Relaxed surfaces of Ti2ZnN (P63/mmc)

Miller indices refer to the conventional cell with roughly a = 3.0 Å, c = 13.4 Å. A slab's termination, or an adsorbate's site, needn't be the most stable one. Unless it was free, the lattice is the bulk crystal's, which may come from another functional.

A (0001) slab with N added as an adsorbate (N7Ti12Zn6), relaxed in RPBE with the first 15 atoms held:
25
Lattice="0 5.274 0 -4.5674 2.637 0 0 0 25.9717" pbc="T T F"
Zn -3.045 1.758 6.154
Zn 0 1.758 6.154
Zn -1.522 4.395 6.154
Ti -1.522 0.879 8.334
Ti -3.045 3.516 8.334
Ti 0 3.516 8.334
N 0 0 9.482
N -1.522 2.637 9.482
N -3.045 5.274 9.482
Ti -3.045 1.758 10.609
Ti 0 1.758 10.609
Ti -1.522 4.395 10.609
Zn -1.522 0.879 12.863
Zn -3.045 3.516 12.863
Zn 0 3.516 12.863
Ti -3.046 1.758 15.056
Ti -0.001 1.758 15.152
Ti -1.523 4.396 15.152
N -4.562 2.634 16.258
N -1.53 2.634 16.258
N -3.046 5.282 16.258
Ti -1.644 0.949 17.468
Ti -3.046 3.377 17.468
Ti -4.448 6.223 17.468
N -3.046 1.758 18.551
